Relaxed structures: Ta7Ag6

In Ta7Ag6, every Ag atom was replaced by Fe, Co or Pd. Each began in the structure of Ta7Ag6, and the atoms and the lattice relaxed within its symmetry.

Ta7Ag6 (R-3m), relaxed in PBEsol (VASP):
{"group": "R-3m", "cell": {"a": 5.184, "c": 28.743}, "sites": [["Ag", "18h", 0.0024, 0.5012, 0.4117], ["Ta", "3a", 0, 0, 0], ["Ta", "6c", 0, 0, 0.1635], ["Ta", "6c", 0, 0, 0.3485], ["Ta", "6c", 0, 0, 0.4565]]}

Ta7Fe6 (R-3m), spin-polarized, relaxed in PBEsol (VASP):
{"group": "R-3m", "cell": {"a": 4.89, "c": 26.61}, "sites": [["Fe", "18h", 0.0081, 0.504, 0.4112], ["Ta", "3a", 0, 0, 0], ["Ta", "6c", 0, 0, 0.167], ["Ta", "6c", 0, 0, 0.3476], ["Ta", "6c", 0, 0, 0.4507]]}

Ta7Co6 (R-3m), relaxed in PBEsol (VASP):
{"group": "R-3m", "cell": {"a": 4.903, "c": 25.935}, "sites": [["Co", "18h", 0.0076, 0.5038, 0.4117], ["Ta", "3a", 0, 0, 0], ["Ta", "6c", 0, 0, 0.1662], ["Ta", "6c", 0, 0, 0.3458], ["Ta", "6c", 0, 0, 0.4499]]}

Ta7Pd6 (R-3m), relaxed in PBEsol (VASP):
{"group": "R-3m", "cell": {"a": 5.142, "c": 27.576}, "sites": [["Pd", "18h", 0.0039, 0.5019, 0.4121], ["Ta", "3a", 0, 0, 0], ["Ta", "6c", 0, 0, 0.1642], ["Ta", "6c", 0, 0, 0.3475], ["Ta", "6c", 0, 0, 0.4532]]}

Ta7Pd6 (R-3m), held on the lattice of Ta7Ag6, relaxed in PBEsol (VASP):
{"group": "R-3m", "cell": {"a": 5.184, "c": 28.744}, "sites": [["Pd", "18h", 0.0029, 0.5015, 0.4122], ["Ta", "3a", 0, 0, 0], ["Ta", "6c", 0, 0, 0.1629], ["Ta", "6c", 0, 0, 0.347], ["Ta", "6c", 0, 0, 0.4533]]}
